Relaxed structures from a DFT study of O3 adsorbed on chlorinated monoclinic HfO2(-111), with 2.3 terminal Cl and 6.9 bridging Cl per nm²

They can include metastable forms and reference structures, such as a clean host or a free molecule. Learned potentials proposed many of the starting structures, and made any amorphous part.

A slab (Cl24Hf36O63), relaxed in r2SCAN+rVV10 with the first 42 atoms held:
123
Lattice="11.8704 0 0 -4.9449 11.0328 0 0 0 28" pbc="T T F"
Cl 4.511 2.11 5
Cl -1.092 5.788 5.001
Cl 5.171 9.465 5
Cl -0.351 2.509 5.469
Cl 5.913 6.187 5.468
Cl 0.31 9.863 5.469
Cl 7.944 3.608 5.684
Cl 2.34 7.286 5.684
Cl -3.265 10.963 5.684
Cl 7.888 0.628 5.99
Cl 2.283 4.305 5.99
Cl -3.322 7.982 5.99
O 10.39 0.469 7.192
Hf 9.594 2.335 7.177
O 4.785 4.146 7.191
Hf 3.989 6.012 7.177
O -0.821 7.824 7.192
Hf -1.616 9.69 7.177
Hf 3.752 2.41 7.281
Hf -1.853 6.087 7.281
Hf 4.412 9.765 7.281
O 4.139 0.48 7.472
O -1.466 4.158 7.473
O 4.799 7.835 7.473
Hf 6.124 0.074 7.667
Hf 0.519 3.752 7.667
Hf 6.784 7.429 7.666
O 1.78 2.051 7.759
O 8.045 5.729 7.76
O 2.44 9.406 7.759
Hf 0.452 0.42 7.875
Hf 6.717 4.098 7.874
Hf 1.112 7.775 7.874
O 5.896 2.092 8.122
O 0.29 5.77 8.122
O 6.556 9.447 8.122
O -0.585 2.196 8.509
O 5.681 5.873 8.509
O 0.076 9.551 8.509
O 8.383 2.891 8.671
O 2.777 6.569 8.671
O -2.828 10.246 8.671
O 3.76 2.922 9.389
O -1.846 6.599 9.388
O 4.42 10.276 9.387
O 6.624 0.19 9.748
O 1.02 3.868 9.747
O 7.283 7.545 9.747
O 0.229 0.29 9.985
O 6.494 3.966 9.985
O 0.89 7.644 9.986
Hf 5.44 2.031 10.282
Hf -0.167 5.711 10.284
Hf 6.099 9.386 10.283
O 4.192 0.409 10.449
O -1.412 4.087 10.449
O 4.851 7.764 10.45
Hf -0.273 2.315 10.623
Hf 5.992 5.992 10.622
Hf 0.386 9.672 10.626
Hf 8.529 3.479 10.665
Hf 2.922 7.154 10.668
Hf -2.683 10.833 10.668
O 9.673 1.692 10.829
O 4.066 5.367 10.831
O -1.538 9.047 10.829
Hf 8.43 0.061 10.98
Hf 2.822 3.737 10.981
Hf -2.781 7.418 10.981
O 1.754 1.82 11.296
O 8.02 5.499 11.293
O 2.412 9.175 11.298
O 7.24 1.91 11.512
O 1.632 5.584 11.518
O -3.97 9.265 11.512
O 4.494 2.834 11.887
O -1.108 6.521 11.883
O 5.156 10.195 11.881
O -0.121 2.907 12.643
O 6.141 6.583 12.641
O 0.533 10.264 12.648
O 8.849 3.589 12.748
O 3.239 7.261 12.751
O -2.362 10.947 12.753
O 7.978 0.003 13.142
O 2.374 3.676 13.148
O -3.236 7.356 13.144
Hf 1.546 1.676 13.416
Hf 7.814 5.357 13.411
Hf 2.203 9.035 13.414
O 0.204 0.059 13.499
O 6.474 3.74 13.497
O 0.868 7.414 13.51
Hf 7.736 2.025 13.562
Hf 2.127 5.699 13.571
Hf -3.479 9.378 13.57
O 9.719 1.624 13.807
O 4.11 5.297 13.816
O -1.492 8.977 13.802
Hf 4.503 3.365 13.984
Hf -1.105 7.048 13.992
Hf 5.158 10.725 13.989
O 3.454 1.631 14.147
Hf -1.352 3.444 14.138
O -2.14 5.308 14.116
Hf 4.91 7.122 14.135
O 4.119 8.985 14.112
Hf -0.697 10.799 14.151
Cl 5.996 1.472 15.244
Cl 0.384 5.144 15.268
Cl 6.635 8.817 15.256
Cl 0.316 2.167 15.609
Cl 6.583 5.846 15.603
Cl 0.972 9.528 15.613
Cl 8.591 3.261 15.809
Cl 2.985 6.939 15.812
Cl -2.661 10.583 15.786
Cl 3.829 3.692 16.302
Cl -1.816 7.343 16.289
Cl 4.444 11.02 16.285
O 4.501 0.841 17.782
O 2.549 1.656 18.201
O 3.684 1.323 18.619

A slab (Cl24Hf36O63), relaxed in r2SCAN+rVV10 with the first 42 atoms held:
123
Lattice="11.8704 0 0 -4.9449 11.0328 0 0 0 28" pbc="T T F"
Cl 4.511 2.11 5
Cl -1.092 5.788 5.001
Cl 5.171 9.465 5
Cl -0.351 2.509 5.469
Cl 5.913 6.187 5.468
Cl 0.31 9.863 5.469
Cl 7.944 3.608 5.684
Cl 2.34 7.286 5.684
Cl -3.265 10.963 5.684
Cl 7.888 0.628 5.99
Cl 2.283 4.305 5.99
Cl -3.322 7.982 5.99
O 10.39 0.469 7.192
Hf 9.594 2.335 7.177
O 4.785 4.146 7.191
Hf 3.989 6.012 7.177
O -0.821 7.824 7.192
Hf -1.616 9.69 7.177
Hf 3.752 2.41 7.281
Hf -1.853 6.087 7.281
Hf 4.412 9.765 7.281
O 4.139 0.48 7.472
O -1.466 4.158 7.473
O 4.799 7.835 7.473
Hf 6.124 0.074 7.667
Hf 0.519 3.752 7.667
Hf 6.784 7.429 7.666
O 1.78 2.051 7.759
O 8.045 5.729 7.76
O 2.44 9.406 7.759
Hf 0.452 0.42 7.875
Hf 6.717 4.098 7.874
Hf 1.112 7.775 7.874
O 5.896 2.092 8.122
O 0.29 5.77 8.122
O 6.556 9.447 8.122
O -0.585 2.196 8.509
O 5.681 5.873 8.509
O 0.076 9.551 8.509
O 8.383 2.891 8.671
O 2.777 6.569 8.671
O -2.828 10.246 8.671
O 3.76 2.921 9.389
O -1.846 6.599 9.389
O 4.42 10.275 9.387
O 6.624 0.19 9.748
O 1.02 3.868 9.747
O 7.283 7.545 9.748
O 0.229 0.289 9.985
O 6.494 3.967 9.985
O 0.89 7.644 9.986
Hf 5.439 2.031 10.282
Hf -0.167 5.711 10.284
Hf 6.099 9.386 10.283
O -1.413 4.087 10.449
O 4.192 0.409 10.45
O 4.851 7.764 10.451
Hf -0.273 2.315 10.623
Hf 5.992 5.993 10.623
Hf 0.387 9.671 10.624
Hf 8.528 3.479 10.666
Hf 2.922 7.154 10.668
Hf -2.683 10.832 10.667
O 9.672 1.692 10.829
O 4.067 5.367 10.831
O -1.538 9.047 10.828
Hf 8.43 0.061 10.98
Hf 2.822 3.738 10.981
Hf -2.781 7.418 10.982
O 1.754 1.82 11.296
O 8.02 5.499 11.295
O 2.414 9.174 11.297
O 7.239 1.91 11.512
O 1.632 5.585 11.517
O -3.971 9.264 11.515
O 4.495 2.839 11.885
O -1.109 6.521 11.884
O 5.157 10.197 11.882
O -0.123 2.906 12.643
O 6.14 6.583 12.643
O 0.534 10.259 12.645
O 8.848 3.589 12.748
O 3.239 7.261 12.752
O -2.365 10.943 12.751
O 7.977 0.001 13.141
O 2.372 3.678 13.145
O -3.235 7.357 13.146
Hf 1.545 1.677 13.413
Hf 7.813 5.357 13.412
Hf 2.205 9.034 13.413
O 0.205 0.058 13.505
O 6.474 3.741 13.497
O 0.868 7.413 13.511
Hf 7.734 2.024 13.563
Hf 2.126 5.699 13.571
Hf -3.479 9.379 13.572
O 9.717 1.623 13.807
O 4.11 5.297 13.819
O -1.494 8.978 13.809
Hf 4.503 3.364 13.983
Hf -1.106 7.048 13.993
Hf 5.157 10.724 13.99
O 3.456 1.63 14.128
Hf -1.355 3.444 14.138
O -2.141 5.307 14.117
Hf 4.911 7.12 14.138
O 4.121 8.983 14.114
Hf -0.696 10.8 14.143
Cl 5.987 1.469 15.235
Cl 0.382 5.143 15.267
Cl 6.64 8.821 15.264
Cl 0.311 2.166 15.608
Cl 6.579 5.844 15.607
Cl 0.975 9.53 15.61
Cl 8.585 3.258 15.808
Cl 2.984 6.937 15.814
Cl -2.637 10.605 15.801
Cl 3.796 3.666 16.297
Cl -1.817 7.344 16.29
Cl 4.437 11.02 16.285
O 4.292 0.826 17.941
O 5.806 2.309 18.347
O 4.824 1.638 18.749

A slab (Cl24Hf36O63), relaxed in r2SCAN+rVV10 with the first 42 atoms held:
123
Lattice="11.8704 0 0 -4.9449 11.0328 0 0 0 28" pbc="T T F"
Cl 4.511 2.11 5
Cl -1.092 5.788 5.001
Cl 5.171 9.465 5
Cl -0.351 2.509 5.469
Cl 5.913 6.187 5.468
Cl 0.31 9.863 5.469
Cl 7.944 3.608 5.684
Cl 2.34 7.286 5.684
Cl -3.265 10.963 5.684
Cl 7.888 0.628 5.99
Cl 2.283 4.305 5.99
Cl -3.322 7.982 5.99
O 10.39 0.469 7.192
Hf 9.594 2.335 7.177
O 4.785 4.146 7.191
Hf 3.989 6.012 7.177
O -0.821 7.824 7.192
Hf -1.616 9.69 7.177
Hf 3.752 2.41 7.281
Hf -1.853 6.087 7.281
Hf 4.412 9.765 7.281
O 4.139 0.48 7.472
O -1.466 4.158 7.473
O 4.799 7.835 7.473
Hf 6.124 0.074 7.667
Hf 0.519 3.752 7.667
Hf 6.784 7.429 7.666
O 1.78 2.051 7.759
O 8.045 5.729 7.76
O 2.44 9.406 7.759
Hf 0.452 0.42 7.875
Hf 6.717 4.098 7.874
Hf 1.112 7.775 7.874
O 5.896 2.092 8.122
O 0.29 5.77 8.122
O 6.556 9.447 8.122
O -0.585 2.196 8.509
O 5.681 5.873 8.509
O 0.076 9.551 8.509
O 8.383 2.891 8.671
O 2.777 6.569 8.671
O -2.828 10.246 8.671
O 3.76 2.921 9.387
O -1.845 6.599 9.389
O 4.419 10.277 9.389
O 6.623 0.19 9.748
O 1.019 3.867 9.747
O 7.284 7.545 9.748
O 0.229 0.289 9.986
O 6.495 3.967 9.985
O 0.889 7.644 9.985
Hf 5.439 2.032 10.284
Hf -0.167 5.709 10.282
Hf 6.098 9.388 10.284
O 4.852 7.764 10.449
O 4.191 0.408 10.451
O -1.413 4.087 10.451
Hf -0.273 2.315 10.624
Hf 5.992 5.993 10.623
Hf 0.387 9.67 10.623
Hf 8.527 3.477 10.667
Hf 2.923 7.156 10.666
Hf -2.683 10.832 10.668
O 9.672 1.692 10.828
O 4.067 5.369 10.829
O -1.539 9.045 10.831
Hf 8.429 0.062 10.982
Hf 2.825 3.738 10.98
Hf -2.783 7.416 10.981
O 1.754 1.819 11.297
O 8.019 5.497 11.296
O 2.414 9.176 11.295
O 7.239 1.909 11.516
O 1.634 5.587 11.512
O -3.973 9.263 11.517
O 4.497 2.842 11.883
O -1.11 6.516 11.885
O 5.157 10.198 11.884
O -0.126 2.903 12.645
O 6.142 6.583 12.643
O 0.535 10.26 12.643
O 3.243 7.266 12.748
O 8.845 3.587 12.751
O -2.366 10.938 12.752
O 7.975 0.002 13.146
O 2.372 3.678 13.142
O -3.234 7.355 13.145
Hf 1.544 1.678 13.413
Hf 7.81 5.354 13.413
Hf 2.208 9.034 13.412
O 0.207 0.058 13.511
O 6.47 3.736 13.505
O 0.868 7.419 13.498
Hf 7.731 2.023 13.573
Hf 2.128 5.701 13.564
Hf -3.479 9.377 13.571
O 9.716 1.623 13.809
O 4.112 5.3 13.808
O -1.496 8.974 13.819
Hf 4.497 3.369 13.991
Hf -1.102 7.042 13.983
Hf 5.159 10.725 13.994
O 3.461 1.628 14.114
Hf -1.356 3.445 14.143
O -2.149 5.308 14.127
Hf 4.91 7.121 14.138
O 4.124 8.985 14.118
Hf -0.695 10.797 14.138
Cl 0.381 5.147 15.235
Cl 5.98 1.465 15.264
Cl 6.647 8.82 15.267
Cl 0.315 2.174 15.61
Cl 6.576 5.843 15.608
Cl 0.973 9.521 15.607
Cl 8.573 3.25 15.802
Cl 2.98 6.935 15.808
Cl -2.621 10.614 15.814
Cl 3.777 3.664 16.286
Cl -1.812 7.344 16.296
Cl 4.447 11.021 16.29
O -1.321 4.52 17.948
O 0.208 5.989 18.35
O -0.78 5.328 18.754

A slab (Cl24Hf36O63), relaxed in r2SCAN+rVV10 with the first 42 atoms held:
123
Lattice="11.8704 0 0 -4.9449 11.0328 0 0 0 28" pbc="T T F"
Cl 4.511 2.11 5
Cl -1.092 5.788 5.001
Cl 5.171 9.465 5
Cl -0.351 2.509 5.469
Cl 5.913 6.187 5.468
Cl 0.31 9.863 5.469
Cl 7.944 3.608 5.684
Cl 2.34 7.286 5.684
Cl -3.265 10.963 5.684
Cl 7.888 0.628 5.99
Cl 2.283 4.305 5.99
Cl -3.322 7.982 5.99
O 10.39 0.469 7.192
Hf 9.594 2.335 7.177
O 4.785 4.146 7.191
Hf 3.989 6.012 7.177
O -0.821 7.824 7.192
Hf -1.616 9.69 7.177
Hf 3.752 2.41 7.281
Hf -1.853 6.087 7.281
Hf 4.412 9.765 7.281
O 4.139 0.48 7.472
O -1.466 4.158 7.473
O 4.799 7.835 7.473
Hf 6.124 0.074 7.667
Hf 0.519 3.752 7.667
Hf 6.784 7.429 7.666
O 1.78 2.051 7.759
O 8.045 5.729 7.76
O 2.44 9.406 7.759
Hf 0.452 0.42 7.875
Hf 6.717 4.098 7.874
Hf 1.112 7.775 7.874
O 5.896 2.092 8.122
O 0.29 5.77 8.122
O 6.556 9.447 8.122
O -0.585 2.196 8.509
O 5.681 5.873 8.509
O 0.076 9.551 8.509
O 8.383 2.891 8.671
O 2.777 6.569 8.671
O -2.828 10.246 8.671
O 3.76 2.921 9.389
O -1.846 6.599 9.388
O 4.42 10.276 9.387
O 6.624 0.19 9.748
O 1.02 3.868 9.747
O 7.283 7.545 9.747
O 0.229 0.289 9.985
O 6.494 3.966 9.985
O 0.89 7.644 9.986
Hf 5.439 2.031 10.283
Hf -0.167 5.711 10.284
Hf 6.098 9.387 10.283
O 4.192 0.409 10.45
O -1.413 4.087 10.45
O 4.851 7.764 10.451
Hf -0.273 2.315 10.623
Hf 5.992 5.993 10.622
Hf 0.387 9.671 10.624
Hf 8.528 3.478 10.666
Hf 2.922 7.154 10.668
Hf -2.682 10.833 10.667
O 9.672 1.692 10.829
O 4.067 5.368 10.83
O -1.538 9.047 10.829
Hf 8.43 0.061 10.981
Hf 2.823 3.739 10.981
Hf -2.781 7.417 10.981
O 1.755 1.82 11.295
O 8.02 5.498 11.294
O 2.413 9.175 11.297
O 7.239 1.909 11.514
O 1.633 5.585 11.518
O -3.971 9.265 11.514
O 4.495 2.838 11.886
O -1.108 6.521 11.883
O 5.157 10.197 11.882
O -0.122 2.906 12.642
O 6.142 6.583 12.642
O 0.534 10.262 12.645
O 8.847 3.588 12.749
O 3.238 7.261 12.751
O -2.364 10.943 12.751
O 7.976 0.002 13.143
O 2.372 3.677 13.145
O -3.235 7.357 13.145
Hf 1.547 1.676 13.412
Hf 7.813 5.356 13.411
Hf 2.205 9.034 13.414
O 0.206 0.059 13.503
O 6.473 3.739 13.5
O 0.868 7.413 13.509
Hf 7.734 2.024 13.566
Hf 2.127 5.699 13.572
Hf -3.48 9.378 13.569
O 9.718 1.624 13.807
O 4.111 5.298 13.812
O -1.494 8.979 13.809
Hf 4.501 3.366 13.985
Hf -1.105 7.048 13.993
Hf 5.158 10.725 13.99
O 3.458 1.628 14.131
Hf -1.353 3.445 14.137
O -2.141 5.308 14.114
Hf 4.911 7.121 14.136
O 4.122 8.984 14.112
Hf -0.693 10.798 14.145
Cl 5.99 1.474 15.252
Cl 0.381 5.144 15.267
Cl 6.641 8.819 15.261
Cl 0.314 2.166 15.608
Cl 6.578 5.843 15.605
Cl 0.976 9.529 15.608
Cl 8.591 3.26 15.808
Cl 2.984 6.939 15.81
Cl -2.643 10.6 15.799
Cl 3.785 3.677 16.29
Cl -1.819 7.343 16.289
Cl 4.443 11.02 16.285
O 4.541 0.935 17.86
O 3.436 1.17 18.427
O 3.359 2.187 19.153

A slab (Cl24Hf36O63), relaxed in r2SCAN+rVV10 with the first 42 atoms held:
123
Lattice="11.8704 0 0 -4.9449 11.0328 0 0 0 28" pbc="T T F"
Cl 4.511 2.11 5
Cl -1.092 5.788 5.001
Cl 5.171 9.465 5
Cl -0.351 2.509 5.469
Cl 5.913 6.187 5.468
Cl 0.31 9.863 5.469
Cl 7.944 3.608 5.684
Cl 2.34 7.286 5.684
Cl -3.265 10.963 5.684
Cl 7.888 0.628 5.99
Cl 2.283 4.305 5.99
Cl -3.322 7.982 5.99
O 10.39 0.469 7.192
Hf 9.594 2.335 7.177
O 4.785 4.146 7.191
Hf 3.989 6.012 7.177
O -0.821 7.824 7.192
Hf -1.616 9.69 7.177
Hf 3.752 2.41 7.281
Hf -1.853 6.087 7.281
Hf 4.412 9.765 7.281
O 4.139 0.48 7.472
O -1.466 4.158 7.473
O 4.799 7.835 7.473
Hf 6.124 0.074 7.667
Hf 0.519 3.752 7.667
Hf 6.784 7.429 7.666
O 1.78 2.051 7.759
O 8.045 5.729 7.76
O 2.44 9.406 7.759
Hf 0.452 0.42 7.875
Hf 6.717 4.098 7.874
Hf 1.112 7.775 7.874
O 5.896 2.092 8.122
O 0.29 5.77 8.122
O 6.556 9.447 8.122
O -0.585 2.196 8.509
O 5.681 5.873 8.509
O 0.076 9.551 8.509
O 8.383 2.891 8.671
O 2.777 6.569 8.671
O -2.828 10.246 8.671
O 3.764 2.923 9.392
O -1.849 6.596 9.388
O 4.42 10.274 9.385
O 6.628 0.189 9.748
O 1.021 3.872 9.744
O 7.28 7.54 9.748
O 0.225 0.292 9.983
O 6.493 3.966 9.985
O 0.893 7.645 9.989
Hf 5.447 2.025 10.275
Hf -0.17 5.715 10.279
Hf 6.107 9.384 10.282
O 4.197 0.414 10.443
O -1.41 4.086 10.449
O 4.85 7.76 10.45
Hf -0.274 2.315 10.627
Hf 5.99 5.99 10.625
Hf 0.381 9.678 10.641
Hf 8.53 3.482 10.665
Hf 2.923 7.152 10.671
Hf -2.685 10.836 10.661
O 9.673 1.69 10.836
O 4.065 5.36 10.846
O -1.536 9.048 10.797
Hf 8.433 0.057 10.976
Hf 2.808 3.734 10.973
Hf -2.785 7.431 10.982
O 1.752 1.831 11.287
O 8.017 5.498 11.294
O 2.412 9.168 11.312
O 7.242 1.914 11.511
O 1.629 5.583 11.521
O -3.96 9.27 11.492
O 4.497 2.826 11.891
O -1.111 6.52 11.88
O 5.15 10.183 11.877
O -0.112 2.915 12.651
O 8.862 3.595 12.749
O 6.122 6.568 12.65
O 0.535 10.275 12.665
O -2.348 10.971 12.721
O 3.248 7.245 12.762
O 7.989 0.004 13.139
O 2.388 3.676 13.145
O -3.253 7.348 13.14
Hf 1.55 1.653 13.418
Hf 7.826 5.363 13.411
Hf 2.196 9.043 13.418
O 0.192 0.063 13.451
O 6.478 3.743 13.492
O 0.882 7.407 13.517
Hf 7.748 2.025 13.556
Hf 2.129 5.698 13.571
Hf -3.466 9.385 13.589
O -1.456 8.951 13.653
O 9.729 1.627 13.813
Hf 4.512 3.347 13.928
O 4.105 5.282 13.903
Hf -1.099 7.051 13.964
Hf 5.161 10.723 13.975
Hf -1.343 3.443 14.144
O -2.13 5.308 14.131
O 4.119 8.981 14.113
O 3.439 1.647 14.204
Hf 4.914 7.123 14.152
Hf -0.749 10.782 14.186
Cl 6.004 1.456 15.212
O -2.641 10.499 15.174
Cl 0.388 5.143 15.289
Cl 6.645 8.866 15.28
Cl 0.344 2.131 15.612
Cl 6.615 5.879 15.609
Cl 0.913 9.512 15.636
Cl 8.587 3.262 15.809
Cl 2.983 6.954 15.837
Cl -1.893 7.471 16.227
Cl 4.412 11.023 16.272
Cl 3.991 3.727 16.403
O -3.103 10.457 16.802
Cl 3.439 1.421 17.315
O -2.095 10.604 17.509
